Relaxed structures from a DFT study of interstitial C in a stack of amorphous SiO2 between Ru(0001) electrodes with 1.1 more O per nm²

They can include metastable forms and reference structures, such as a clean host or a free molecule. Learned potentials proposed many of the starting structures, and made any amorphous part.

A periodic cell (CO74Ru75Si36), relaxed in r2SCAN:
186
Lattice="9.7515 0 0 0.3751 9.7442 0 0.5397 -0.2174 29.5115" pbc="T T T"
Ru 9.456 0.514 0.04
Ru 7.563 2.522 0.022
Ru 3.087 3.836 0.005
Ru 5.712 4.459 0.026
Ru 1.247 5.769 0.022
Ru 3.788 6.353 0.002
Ru 6.464 7.022 0.037
Ru 9.089 7.703 0.041
Ru 4.587 8.942 0.039
Ru 1.946 8.38 0.075
Ru 7.213 9.624 0.051
Ru 3.819 0.775 2.043
Ru 6.445 1.434 2.044
Ru 1.945 2.724 2.032
Ru 4.576 3.365 2.049
Ru 1.193 0.144 2.088
Ru 9.081 2.067 2.07
Ru 7.196 4.021 2.063
Ru 9.826 4.663 2.066
Ru 2.702 5.317 2.087
Ru 5.331 5.967 2.058
Ru 7.942 6.62 2.065
Ru 0.785 7.242 2.105
Ru 3.472 7.903 2.099
Ru 6.086 8.558 2.092
Ru 8.717 9.212 2.082
Ru 9.455 0.567 4.22
Ru 2.344 1.218 4.21
Ru 4.964 1.857 4.21
Ru 7.575 2.504 4.225
Ru 0.462 3.153 4.226
Ru 3.082 3.802 4.195
Ru 5.707 4.45 4.225
Ru 8.341 5.103 4.213
Ru 1.206 5.741 4.213
Ru 3.845 6.403 4.221
Ru 6.459 7.045 4.237
Ru 9.084 7.701 4.231
Ru 1.955 8.351 4.188
Ru 4.586 9.009 4.216
Ru 7.209 9.66 4.202
Ru 3.835 0.774 6.309
Ru 0.852 7.275 6.347
Ru 1.217 0.12 6.364
Ru 6.459 1.422 6.405
Ru 9.091 2.077 6.36
Ru 1.966 2.721 6.374
Ru 4.583 3.371 6.387
Ru 7.208 4.021 6.367
Ru 9.827 4.673 6.363
Ru 2.711 5.321 6.372
Ru 5.325 5.972 6.366
Ru 7.971 6.596 6.356
Ru 3.452 7.929 6.36
Ru 6.074 8.572 6.37
Ru 8.719 9.223 6.355
Ru 9.483 0.588 8.412
Ru 7.578 2.487 8.425
Ru 0.504 3.156 8.418
Ru 3.056 3.87 8.415
Ru 5.679 4.436 8.425
Ru 8.323 5.074 8.441
Ru 1.253 5.753 8.409
Ru 3.817 6.413 8.425
Ru 6.492 7.105 8.422
Ru 9.08 7.743 8.406
Ru 1.912 8.314 8.411
Ru 7.271 9.652 8.41
Ru 2.245 1.237 8.479
Ru 5.029 1.93 8.482
Ru 4.586 8.918 8.474
C 3.834 0.766 9.459
O 7.806 7.807 10.071
O 8.089 5.176 10.41
Si 8.082 6.599 11.161
O 9.537 6.844 11.87
O 6.852 6.672 12.212
O 5.507 8.917 12.637
O 2.672 0.551 12.885
O 4.29 6.521 12.994
Si 5.69 7.345 13.085
O 1.818 5.618 13.153
Si 0.699 6.816 13.194
O 1.51 8.196 13.406
Si 4.191 0.208 13.457
O 4.944 1.578 13.894
Si 3.294 5.576 13.864
O 4.029 4.128 13.999
Si 2.381 9.347 14.081
O 9.403 6.756 14.431
O 6.178 7.282 14.614
O 0.407 2.714 14.739
O 3.896 9.012 14.664
Si 4.368 2.783 14.845
O 7.955 4.435 14.757
O 1.188 0.35 15.26
O 2.97 6.134 15.358
O 2.979 2.259 15.45
Si 8.678 5.786 15.464
Si 9.029 3.505 15.57
Si 1.453 1.893 15.691
O 5.39 3.012 16.087
O 9.758 4.842 16.241
Si 6.267 7.227 16.208
O 7.709 6.547 16.49
O 8.488 2.514 16.759
Si 3.446 6.523 16.837
O 6.267 8.72 16.802
O 5.073 6.349 16.875
O 1.185 2.301 17.248
O 3.111 8.07 17.203
Si 5.617 2.724 17.674
O 6.289 1.273 17.965
Si 9.532 2.575 18.043
O 2.675 5.667 17.994
Si 6.19 9.503 18.207
O 4.172 2.819 18.402
O 6.571 3.819 18.358
O 9.188 4.005 18.746
Si 3.394 8.639 18.696
O 4.671 9.603 18.741
O 2.127 9.501 19.128
O 9.571 1.499 19.254
Si 7.712 4.435 19.303
O 7.399 6.016 19.319
O 7.034 8.687 19.308
Si 2.806 5.975 19.603
O 3.698 7.347 19.659
Si 3.627 3.053 19.899
Si 1.185 0.987 19.995
O 2.247 2.219 20.106
Si 7.538 7.404 20.128
O 3.415 4.627 20.22
O 9.102 7.628 20.391
O 1.529 6.33 20.513
O 7.693 3.838 20.812
O 4.791 2.646 20.965
O 0.829 0.369 21.428
Si 10.048 6.822 21.417
O 6.776 7.219 21.552
O 9.363 5.494 22.046
Si 8.48 4.145 22.184
O 3.587 1.03 22.484
Si 4.659 2.244 22.514
O 10.274 7.866 22.636
O 9.403 2.898 22.684
Si 1.277 9.295 22.81
Si 6.691 7.862 23.03
O 7.752 9.12 23.087
O 5.988 1.616 23.175
O 5.219 8.491 23.224
O 7.345 4.342 23.308
O 2.698 8.718 23.302
O 4.156 3.493 23.424
Si 4.043 9.532 23.515
O 0.534 0.69 23.923
Si 6.942 0.631 24.031
Si 9.508 2.104 24.107
O 6.928 6.75 24.188
O 8.056 1.615 24.625
Si 7.06 5.194 24.641
Si 4.202 4.119 24.918
O 3.786 0.513 24.959
O 3.263 5.409 25.082
O 10.101 3.117 25.231
O 6.275 -0.171 25.258
O 5.706 4.584 25.293
O 8.239 4.984 25.717
O 3.62 2.985 25.96
Si 9.635 4.336 26.238
O 0.946 5.567 26.208
Si 3.811 1.43 26.276
O 2.715 7.672 26.306
Si 2.486 6.046 26.362
Si 5.96 -0.192 26.828
O 5.265 1.309 27.071
O 2.72 0.616 27.203
O 5.045 8.57 27.235
Si 3.33 8.665 27.47
O 7.683 9.216 27.576
O 9.474 3.743 27.746
O 3.06 5.463 27.782
Ru 2.822 0.99 29.503
Ru 5.468 1.659 29.486
Ru 0.942 2.958 29.501
Ru 8.876 4.86 29.495

A periodic cell (CO74Ru75Si36), relaxed in r2SCAN:
186
Lattice="9.7515 0 0 0.3751 9.7442 0 0.5397 -0.2174 29.5115" pbc="T T T"
Ru 9.451 0.496 0.041
Ru 7.555 2.505 0.024
Ru 3.079 3.816 0.009
Ru 5.702 4.445 0.024
Ru 1.24 5.755 0.023
Ru 6.453 7.003 0.035
Ru 9.081 7.684 0.046
Ru 4.581 8.925 0.035
Ru 7.206 9.609 0.049
Ru 1.944 8.368 0.077
Ru 6.436 1.414 2.041
Ru 1.944 2.711 2.035
Ru 4.563 3.348 2.046
Ru 1.189 0.123 2.083
Ru 3.812 0.763 2.051
Ru 9.069 2.047 2.075
Ru 7.192 4.007 2.058
Ru 9.816 4.65 2.063
Ru 2.697 5.297 2.091
Ru 5.322 5.954 2.053
Ru 7.929 6.597 2.066
Ru 0.788 7.228 2.109
Ru 3.458 7.884 2.098
Ru 6.084 8.544 2.084
Ru 8.703 9.202 2.084
Ru 9.448 0.546 4.218
Ru 2.338 1.207 4.213
Ru 4.954 1.838 4.21
Ru 7.572 2.486 4.223
Ru 0.452 3.143 4.2
Ru 3.075 3.781 4.221
Ru 5.705 4.435 4.213
Ru 8.331 5.084 4.209
Ru 1.2 5.728 4.221
Ru 3.833 6.387 4.224
Ru 6.45 7.03 4.229
Ru 9.075 7.684 4.209
Ru 1.949 8.335 4.215
Ru 4.582 8.993 4.194
Ru 7.202 9.642 4.223
Ru 1.208 0.109 6.306
Ru 3.826 0.754 6.37
Ru 6.458 1.41 6.387
Ru 9.086 2.061 6.363
Ru 1.944 2.707 6.373
Ru 4.58 3.354 6.377
Ru 7.197 4.011 6.361
Ru 9.822 4.651 6.368
Ru 2.705 5.312 6.375
Ru 5.32 5.946 6.367
Ru 7.958 6.582 6.35
Ru 0.843 7.258 6.362
Ru 3.45 7.914 6.367
Ru 6.066 8.555 6.365
Ru 8.713 9.207 6.357
Ru 4.958 1.856 8.423
Ru 7.58 2.48 8.418
Ru 0.462 3.186 8.415
Ru 3.065 3.801 8.427
Ru 5.675 4.407 8.422
Ru 8.31 5.058 8.443
Ru 1.248 5.735 8.42
Ru 3.83 6.408 8.422
Ru 6.477 7.08 8.416
Ru 9.02 7.676 8.378
Ru 4.601 8.968 8.415
Ru 7.217 9.65 8.423
Ru 9.386 0.587 8.461
Ru 2.414 1.275 8.478
Ru 1.98 8.262 8.48
C 1.212 0.128 9.452
O 7.786 7.786 10.076
O 8.087 5.159 10.416
Si 8.076 6.584 11.166
O 9.535 6.834 11.865
O 6.854 6.661 12.228
O 5.504 8.916 12.632
O 2.684 0.559 12.88
O 4.29 6.522 12.996
Si 5.69 7.344 13.089
O 1.818 5.622 13.157
Si 0.7 6.822 13.187
O 1.514 8.203 13.392
Si 4.197 0.209 13.463
O 4.953 1.578 13.898
Si 3.293 5.577 13.867
O 4.026 4.128 14.001
Si 2.38 9.354 14.069
O 9.407 6.771 14.428
O 6.171 7.298 14.62
O 0.417 2.724 14.735
O 7.964 4.444 14.748
O 3.893 9.014 14.662
Si 4.373 2.785 14.847
O 1.186 0.357 15.248
O 2.974 6.137 15.361
O 2.988 2.254 15.454
Si 8.684 5.795 15.458
Si 9.038 3.515 15.563
Si 1.458 1.896 15.687
O 5.396 3.019 16.086
O 9.765 4.852 16.234
Si 6.27 7.233 16.212
O 7.712 6.55 16.485
O 8.493 2.526 16.753
Si 3.449 6.532 16.839
O 6.276 8.725 16.81
O 5.076 6.355 16.881
O 1.189 2.306 17.243
O 3.116 8.08 17.202
Si 5.625 2.733 17.673
O 6.297 1.282 17.965
Si 9.537 2.588 18.038
O 2.675 5.678 17.996
Si 6.197 9.513 18.212
O 4.18 2.828 18.401
O 6.579 3.83 18.354
O 4.302 -0.13 18.74
O 9.193 4.019 18.739
Si 3.399 8.652 18.694
O 2.132 9.517 19.122
O 9.576 1.514 19.252
Si 7.717 4.448 19.299
O 7.396 6.028 19.318
O 7.039 8.701 19.317
Si 2.813 5.986 19.605
O 3.7 7.362 19.66
Si 3.636 3.065 19.899
Si 1.191 1.001 19.991
O 2.253 2.234 20.104
Si 7.545 7.414 20.13
O 3.43 4.639 20.218
O 9.112 7.63 20.384
O 1.54 6.335 20.523
O 7.701 3.85 20.808
O 4.798 2.656 20.966
O 0.837 0.38 21.423
Si 10.054 6.83 21.418
O 6.789 7.228 21.557
O 9.368 5.504 22.049
Si 8.483 4.156 22.182
O 3.6 1.032 22.479
Si 4.665 2.251 22.514
O 10.276 7.879 22.634
O 9.404 2.908 22.683
Si 1.284 9.306 22.806
Si 6.701 7.871 23.035
O 7.758 9.131 23.091
O 5.996 1.629 23.179
O 5.226 8.494 23.23
O 7.344 4.354 23.302
O 2.704 8.725 23.297
O 4.154 3.496 23.425
Si 4.051 9.537 23.515
O 0.543 0.701 23.919
Si 6.948 0.643 24.034
Si 9.515 2.113 24.105
O 6.941 6.76 24.193
O 8.066 1.625 24.628
Si 7.063 5.2 24.64
Si 4.203 4.124 24.918
O 3.788 0.522 24.957
O 3.261 5.413 25.083
O 10.114 3.126 25.227
O 6.279 -0.156 25.26
O 5.706 4.595 25.288
O 8.239 4.977 25.717
O 3.627 2.991 25.963
Si 9.64 4.34 26.236
O 0.942 5.579 26.204
Si 3.812 1.434 26.278
O 2.717 7.679 26.304
Si 2.484 6.053 26.361
Si 5.963 -0.187 26.829
O 5.264 1.31 27.077
O 2.722 0.616 27.201
O 5.051 8.57 27.229
Si 3.337 8.667 27.468
O 7.69 9.226 27.575
O 9.485 3.744 27.743
O 3.054 5.47 27.781
Ru 2.813 0.978 29.505
Ru 5.461 1.648 29.48
Ru 0.933 2.945 29.497
Ru 8.868 4.843 29.492
Ru 4.317 6.122 29.509

A periodic cell (CO74Ru75Si36), relaxed in r2SCAN:
186
Lattice="9.7515 0 0 0.3751 9.7442 0 0.5397 -0.2174 29.5115" pbc="T T T"
Ru 9.459 0.482 0.036
Ru 7.566 2.496 0.021
Ru 3.093 3.807 0.021
Ru 5.718 4.434 0.03
Ru 1.257 5.739 0.033
Ru 3.789 6.33 0.013
Ru 6.466 6.991 0.041
Ru 9.099 7.679 0.046
Ru 4.592 8.914 0.036
Ru 7.218 9.597 0.047
Ru 1.955 8.356 0.072
Ru 6.45 1.4 2.039
Ru 1.956 2.697 2.04
Ru 1.199 0.111 2.079
Ru 3.824 0.746 2.05
Ru 9.083 2.034 2.07
Ru 4.577 3.333 2.054
Ru 7.207 3.993 2.06
Ru 9.827 4.635 2.076
Ru 2.711 5.287 2.086
Ru 5.337 5.946 2.068
Ru 7.948 6.593 2.071
Ru 0.793 7.219 2.114
Ru 3.476 7.879 2.105
Ru 6.092 8.533 2.09
Ru 8.718 9.184 2.082
Ru 9.461 0.536 4.212
Ru 2.351 1.193 4.213
Ru 4.968 1.828 4.21
Ru 7.584 2.475 4.22
Ru 0.465 3.124 4.198
Ru 3.089 3.774 4.221
Ru 5.72 4.419 4.198
Ru 8.345 5.075 4.216
Ru 1.214 5.714 4.215
Ru 3.852 6.372 4.231
Ru 6.465 7.016 4.242
Ru 9.091 7.672 4.242
Ru 1.961 8.32 4.196
Ru 4.593 8.977 4.226
Ru 7.212 9.631 4.225
Ru 1.219 0.091 6.35
Ru 2.714 5.299 6.335
Ru 3.842 0.751 6.359
Ru 6.466 1.392 6.392
Ru 9.094 2.043 6.359
Ru 1.96 2.696 6.369
Ru 4.593 3.342 6.39
Ru 7.221 3.995 6.368
Ru 9.843 4.636 6.368
Ru 5.335 5.931 6.378
Ru 7.978 6.573 6.357
Ru 0.864 7.241 6.355
Ru 3.464 7.895 6.378
Ru 6.082 8.543 6.372
Ru 8.724 9.197 6.358
Ru 9.497 0.551 8.405
Ru 2.342 1.185 8.428
Ru 4.966 1.854 8.429
Ru 7.586 2.46 8.418
Ru 0.437 3.066 8.409
Ru 5.749 4.371 8.414
Ru 6.486 7.076 8.43
Ru 9.103 7.719 8.413
Ru 1.947 8.39 8.406
Ru 4.551 8.977 8.432
Ru 7.236 9.628 8.425
Ru 3.113 3.674 8.48
Ru 8.348 5.033 8.454
Ru 1.173 5.754 8.466
Ru 3.931 6.454 8.48
C 2.741 5.295 9.453
O 7.796 7.811 10.061
O 8.028 5.177 10.414
Si 8.058 6.604 11.159
O 9.516 6.838 11.859
O 6.837 6.702 12.217
O 5.479 8.946 12.614
O 2.656 0.577 12.862
O 4.281 6.545 13.006
Si 5.673 7.378 13.084
O 1.807 5.637 13.153
Si 0.686 6.83 13.178
Si 4.171 0.234 13.447
O 1.491 8.22 13.37
O 4.926 1.601 13.886
Si 3.28 5.598 13.866
O 4.016 4.152 14.011
Si 2.356 9.369 14.055
O 9.399 6.781 14.423
O 6.169 7.351 14.611
O 3.869 9.037 14.646
O 0.392 2.737 14.733
O 7.944 4.46 14.748
Si 4.353 2.802 14.848
O 1.164 0.37 15.236
O 2.964 2.271 15.446
O 2.948 6.163 15.357
Si 8.67 5.81 15.454
Si 9.015 3.528 15.564
Si 1.435 1.908 15.68
O 5.379 3.02 16.088
O 9.746 4.864 16.235
Si 6.259 7.258 16.203
O 7.699 6.572 16.476
O 8.472 2.538 16.753
Si 3.439 6.55 16.831
O 6.259 8.742 16.82
O 5.065 6.368 16.855
O 1.168 2.311 17.239
O 3.116 8.098 17.201
Si 5.609 2.743 17.677
O 6.287 1.297 17.978
Si 9.519 2.594 18.038
O 2.671 5.694 17.99
Si 6.185 9.527 18.223
O 4.163 2.836 18.402
O 6.559 3.845 18.358
O 9.176 4.026 18.739
Si 3.389 8.667 18.696
O 4.291 -0.115 18.755
O 2.119 9.532 19.113
O 9.562 1.524 19.255
Si 7.703 4.459 19.3
O 7.39 6.04 19.315
O 7.027 8.713 19.326
Si 2.802 5.998 19.6
O 3.685 7.375 19.662
Si 3.623 3.076 19.9
Si 1.179 1.012 19.991
O 2.24 2.245 20.108
Si 7.534 7.422 20.134
O 3.419 4.651 20.214
O 9.099 7.644 20.392
O 1.522 6.34 20.511
O 7.688 3.863 20.811
O 4.787 2.668 20.965
O 0.831 0.38 21.42
Si 10.045 6.838 21.418
O 6.777 7.228 21.56
O 9.358 5.513 22.05
Si 8.477 4.162 22.182
O 3.601 1.03 22.474
Si 4.663 2.252 22.511
O 10.276 7.883 22.635
O 9.402 2.914 22.677
Si 1.282 9.311 22.805
Si 6.696 7.871 23.038
O 7.755 9.129 23.09
O 5.999 1.627 23.163
O 5.222 8.493 23.239
O 7.345 4.352 23.311
O 2.701 8.731 23.299
O 4.154 3.491 23.433
Si 4.049 9.541 23.515
O 0.542 0.709 23.915
Si 6.947 0.645 24.028
Si 9.512 2.12 24.1
O 6.941 6.76 24.196
O 8.063 1.628 24.621
Si 7.062 5.202 24.646
Si 4.201 4.125 24.923
O 3.787 0.533 24.954
O 3.257 5.413 25.081
O 10.108 3.133 25.223
O 6.277 -0.15 25.257
O 5.703 4.598 25.293
O 8.237 4.982 25.726
O 3.626 2.995 25.972
Si 9.639 4.343 26.239
O 0.942 5.581 26.211
Si 3.813 1.437 26.28
O 2.717 7.68 26.305
Si 2.485 6.053 26.363
Si 5.964 -0.187 26.827
O 5.265 1.31 27.079
O 2.725 0.616 27.201
O 5.052 8.568 27.226
Si 3.34 8.668 27.467
O 7.69 9.221 27.572
O 9.49 3.74 27.745
O 3.06 5.47 27.779
Ru 2.823 0.969 29.506
Ru 5.476 1.642 29.485
Ru 0.944 2.936 29.498
Ru 8.879 4.835 29.5

A periodic cell (CO74Ru75Si36), relaxed in r2SCAN:
186
Lattice="9.7515 0 0 0.3751 9.7442 0 0.5397 -0.2174 29.5115" pbc="T T T"
Ru 9.45 0.5 0.04
Ru 7.557 2.508 0.029
Ru 3.077 3.824 0.011
Ru 5.701 4.45 0.03
Ru 1.241 5.76 0.024
Ru 3.778 6.343 0.003
Ru 6.454 7.008 0.039
Ru 9.087 7.692 0.043
Ru 4.58 8.929 0.037
Ru 1.944 8.372 0.079
Ru 7.205 9.611 0.053
Ru 6.435 1.418 2.046
Ru 1.941 2.712 2.03
Ru 4.564 3.352 2.049
Ru 1.189 0.125 2.093
Ru 3.809 0.76 2.053
Ru 9.072 2.051 2.074
Ru 7.191 4.011 2.065
Ru 9.815 4.648 2.063
Ru 2.699 5.302 2.094
Ru 5.322 5.955 2.061
Ru 7.935 6.605 2.064
Ru 0.785 7.235 2.106
Ru 3.46 7.897 2.107
Ru 6.079 8.549 2.088
Ru 8.707 9.204 2.087
Ru 9.452 0.55 4.22
Ru 2.336 1.201 4.228
Ru 4.952 1.841 4.206
Ru 7.572 2.487 4.219
Ru 0.446 3.144 4.21
Ru 3.08 3.789 4.207
Ru 5.699 4.439 4.216
Ru 8.335 5.09 4.211
Ru 1.199 5.725 4.207
Ru 3.834 6.393 4.221
Ru 6.452 7.028 4.225
Ru 9.073 7.689 4.228
Ru 1.953 8.34 4.232
Ru 4.576 8.999 4.23
Ru 7.204 9.646 4.215
Ru 1.939 2.721 6.325
Ru 0.829 7.238 6.318
Ru 6.081 8.548 6.329
Ru 1.207 0.109 6.363
Ru 3.828 0.765 6.369
Ru 6.445 1.407 6.381
Ru 9.085 2.063 6.362
Ru 4.574 3.354 6.37
Ru 7.203 4.012 6.356
Ru 9.826 4.652 6.37
Ru 2.705 5.313 6.372
Ru 5.318 5.957 6.362
Ru 7.956 6.59 6.362
Ru 3.45 7.912 6.372
Ru 8.713 9.211 6.358
Ru 9.428 0.595 8.412
Ru 4.984 1.895 8.424
Ru 7.574 2.464 8.403
Ru 0.468 3.111 8.412
Ru 3.077 3.795 8.407
Ru 5.665 4.421 8.406
Ru 8.319 5.062 8.442
Ru 1.253 5.742 8.41
Ru 3.838 6.352 8.424
Ru 6.47 7.08 8.42
Ru 9.061 7.727 8.398
Ru 7.204 9.663 8.411
Ru 2.325 1.303 8.537
Ru 1.892 8.27 8.517
Ru 4.604 8.971 8.513
C 3.034 9.433 9.52
O 7.8 7.799 10.069
O 8.115 5.175 10.411
Si 8.088 6.599 11.162
O 9.541 6.857 11.87
O 6.856 6.667 12.213
O 5.515 8.923 12.636
O 2.687 0.563 12.892
O 4.297 6.529 12.996
Si 5.698 7.349 13.086
O 1.824 5.627 13.153
Si 0.706 6.826 13.192
O 1.52 8.205 13.405
Si 4.203 0.212 13.465
O 4.958 1.583 13.898
Si 3.3 5.582 13.864
O 4.035 4.133 13.996
Si 2.39 9.354 14.083
O 9.411 6.767 14.43
O 6.186 7.293 14.614
O 0.415 2.718 14.737
O 3.905 9.016 14.668
Si 4.376 2.791 14.846
O 7.964 4.441 14.752
O 1.197 0.356 15.264
O 2.976 6.137 15.359
O 2.988 2.265 15.45
Si 8.686 5.792 15.46
Si 9.037 3.511 15.566
Si 1.461 1.9 15.692
O 5.396 3.023 16.088
O 9.767 4.848 16.236
Si 6.275 7.232 16.208
O 7.716 6.549 16.488
O 8.495 2.524 16.758
Si 3.453 6.53 16.837
O 6.28 8.725 16.805
O 5.08 6.356 16.875
O 1.193 2.313 17.247
O 3.118 8.077 17.203
Si 5.625 2.731 17.675
O 6.298 1.28 17.963
Si 9.54 2.589 18.042
O 2.682 5.675 17.996
Si 6.2 9.51 18.208
O 4.181 2.824 18.405
O 6.58 3.827 18.357
O 4.306 -0.136 18.74
O 9.193 4.02 18.743
Si 3.401 8.65 18.694
O 2.136 9.52 19.12
O 9.58 1.515 19.255
Si 7.717 4.446 19.302
O 7.394 6.025 19.321
O 7.045 8.699 19.312
Si 2.814 5.983 19.605
O 3.699 7.36 19.662
Si 3.638 3.063 19.902
Si 1.193 1 19.994
O 2.255 2.233 20.111
Si 7.545 7.412 20.13
O 3.434 4.638 20.219
O 9.112 7.626 20.387
O 1.539 6.328 20.521
O 7.7 3.846 20.811
O 4.8 2.654 20.97
O 0.838 0.374 21.424
Si 10.054 6.824 21.419
O 6.785 7.231 21.557
O 9.368 5.499 22.052
Si 8.483 4.151 22.185
O 3.599 1.031 22.483
Si 4.665 2.249 22.517
O 10.278 7.874 22.634
O 9.403 2.903 22.686
Si 1.284 9.302 22.807
Si 6.7 7.869 23.037
O 7.758 9.128 23.095
O 5.997 1.627 23.181
O 5.226 8.493 23.235
O 7.343 4.349 23.305
O 2.704 8.722 23.3
O 4.154 3.494 23.429
Si 4.049 9.536 23.518
O 0.541 0.696 23.919
Si 6.947 0.64 24.038
Si 9.514 2.109 24.108
O 6.941 6.756 24.193
O 8.065 1.621 24.632
Si 7.062 5.197 24.642
Si 4.202 4.124 24.921
O 3.786 0.521 24.96
O 3.259 5.412 25.085
O 10.112 3.121 25.23
O 6.275 -0.158 25.264
O 5.704 4.594 25.292
O 8.239 4.976 25.718
O 3.626 2.99 25.967
Si 9.638 4.335 26.24
O 0.942 5.572 26.21
Si 3.809 1.433 26.281
O 2.71 7.677 26.306
Si 2.482 6.05 26.364
Si 5.957 -0.191 26.833
O 5.26 1.308 27.081
O 2.716 0.617 27.201
O 5.043 8.569 27.232
Si 3.329 8.667 27.469
O 7.681 9.215 27.579
O 9.476 3.738 27.745
O 3.057 5.47 27.784
Ru 2.812 0.978 29.506
Ru 5.46 1.649 29.479
Ru 0.934 2.948 29.498
Ru 8.866 4.848 29.495

A periodic cell (CO74Ru75Si36), relaxed in r2SCAN:
186
Lattice="9.7515 0 0 0.3751 9.7442 0 0.5397 -0.2174 29.5115" pbc="T T T"
Ru 9.456 0.506 0.04
Ru 7.567 2.514 0.03
Ru 3.087 3.831 0.015
Ru 5.708 4.455 0.028
Ru 1.248 5.76 0.031
Ru 3.785 6.346 0.009
Ru 6.461 7.015 0.046
Ru 9.091 7.699 0.046
Ru 4.586 8.938 0.042
Ru 1.947 8.378 0.078
Ru 7.212 9.619 0.052
Ru 6.443 1.423 2.045
Ru 1.951 2.718 2.043
Ru 1.195 0.134 2.086
Ru 3.818 0.773 2.06
Ru 9.083 2.062 2.074
Ru 4.57 3.357 2.056
Ru 7.194 4.016 2.074
Ru 9.825 4.655 2.075
Ru 2.703 5.306 2.097
Ru 5.333 5.96 2.068
Ru 7.942 6.614 2.072
Ru 0.788 7.239 2.107
Ru 3.469 7.9 2.104
Ru 6.086 8.555 2.095
Ru 8.712 9.205 2.082
Ru 9.45 0.561 4.21
Ru 2.345 1.213 4.229
Ru 4.96 1.85 4.228
Ru 7.584 2.498 4.215
Ru 0.464 3.147 4.23
Ru 3.085 3.787 4.238
Ru 5.706 4.445 4.226
Ru 8.34 5.094 4.215
Ru 1.202 5.735 4.21
Ru 3.848 6.396 4.216
Ru 6.457 7.041 4.234
Ru 9.087 7.697 4.237
Ru 1.957 8.34 4.209
Ru 4.585 9.006 4.222
Ru 7.206 9.649 4.217
Ru 1.197 0.101 6.322
Ru 2.705 5.334 6.342
Ru 3.832 0.772 6.37
Ru 6.472 1.415 6.357
Ru 9.088 2.068 6.366
Ru 1.96 2.713 6.38
Ru 4.585 3.361 6.398
Ru 7.212 4.013 6.362
Ru 9.835 4.666 6.368
Ru 5.321 5.962 6.366
Ru 7.971 6.597 6.352
Ru 0.853 7.259 6.353
Ru 3.457 7.919 6.363
Ru 6.074 8.568 6.367
Ru 8.714 9.221 6.362
Ru 9.482 0.579 8.401
Ru 7.584 2.491 8.409
Ru 0.446 3.156 8.423
Ru 5.717 4.456 8.422
Ru 8.33 5.063 8.436
Ru 1.241 5.735 8.41
Ru 3.84 6.406 8.414
Ru 6.482 7.092 8.409
Ru 9.073 7.738 8.399
Ru 1.97 8.355 8.411
Ru 4.559 8.96 8.424
Ru 7.199 9.655 8.415
Ru 2.271 1.143 8.522
Ru 5.043 1.847 8.535
Ru 3.067 3.9 8.532
C 3.452 2.285 9.51
O 7.796 7.805 10.065
O 8.072 5.173 10.406
Si 8.073 6.598 11.154
O 9.533 6.839 11.855
O 6.849 6.675 12.213
O 5.495 8.922 12.618
O 2.67 0.553 12.867
O 4.287 6.525 12.992
O 1.815 5.618 13.148
Si 5.685 7.351 13.08
Si 0.695 6.815 13.18
Si 4.186 0.212 13.449
O 1.506 8.197 13.383
O 4.941 1.581 13.886
Si 3.29 5.578 13.861
O 4.028 4.132 14.002
Si 2.373 9.348 14.063
O 9.4 6.76 14.417
O 6.172 7.307 14.609
O 0.401 2.716 14.73
O 7.952 4.437 14.748
O 3.888 9.016 14.653
Si 4.364 2.784 14.843
O 1.177 0.35 15.241
O 2.974 2.254 15.44
O 2.964 6.142 15.354
Si 8.675 5.789 15.452
Si 9.025 3.508 15.563
Si 1.446 1.891 15.68
O 5.385 3.007 16.087
O 9.755 4.846 16.231
Si 6.266 7.234 16.202
O 7.707 6.551 16.477
O 8.484 2.519 16.753
Si 3.445 6.53 16.832
O 6.27 8.723 16.806
O 5.072 6.352 16.864
O 1.181 2.299 17.238
O 3.116 8.077 17.201
Si 5.619 2.724 17.674
O 6.294 1.275 17.968
Si 9.531 2.579 18.036
O 2.676 5.674 17.991
Si 6.194 9.506 18.212
O 4.175 2.817 18.404
O 6.572 3.822 18.355
O 4.301 -0.138 18.745
O 9.187 4.01 18.739
Si 3.397 8.646 18.694
O 2.131 9.511 19.122
O 9.574 1.506 19.251
Si 7.712 4.439 19.301
O 7.393 6.019 19.319
O 7.039 8.691 19.312
Si 2.81 5.979 19.601
O 3.697 7.354 19.659
Si 3.631 3.057 19.901
Si 1.187 0.994 19.993
O 2.248 2.227 20.108
Si 7.541 7.405 20.13
O 3.426 4.632 20.214
O 9.108 7.623 20.386
O 1.536 6.327 20.518
O 7.699 3.841 20.811
O 4.793 2.65 20.969
O 0.832 0.371 21.424
Si 10.052 6.822 21.418
O 6.783 7.222 21.557
O 9.366 5.496 22.049
Si 8.482 4.148 22.185
O 3.595 1.026 22.484
Si 4.661 2.244 22.517
O 10.274 7.87 22.633
O 9.404 2.902 22.688
Si 1.281 9.299 22.808
Si 6.697 7.864 23.036
O 7.754 9.124 23.091
O 5.992 1.621 23.18
O 5.222 8.487 23.232
O 7.344 4.346 23.306
O 2.701 8.718 23.3
O 4.152 3.491 23.428
Si 4.047 9.53 23.518
O 0.54 0.693 23.921
Si 6.944 0.635 24.035
Si 9.512 2.106 24.11
O 6.939 6.752 24.193
O 8.062 1.616 24.629
Si 7.062 5.194 24.643
Si 4.201 4.119 24.922
O 3.786 0.513 24.961
O 3.257 5.406 25.089
O 10.107 3.116 25.235
O 6.276 -0.164 25.262
O 5.704 4.59 25.291
O 8.238 4.973 25.721
O 3.626 2.984 25.966
Si 9.635 4.331 26.246
O 0.942 5.567 26.217
Si 3.812 1.428 26.28
O 2.713 7.668 26.315
Si 2.483 6.041 26.372
Si 5.961 -0.194 26.832
O 5.264 1.306 27.078
O 2.72 0.613 27.203
O 5.046 8.567 27.233
Si 3.334 8.664 27.471
O 7.684 9.212 27.579
O 9.473 3.737 27.753
O 3.061 5.455 27.789
Ru 2.82 0.984 29.507
Ru 5.467 1.655 29.488
Ru 0.941 2.954 29.506
Ru 8.874 4.853 29.507
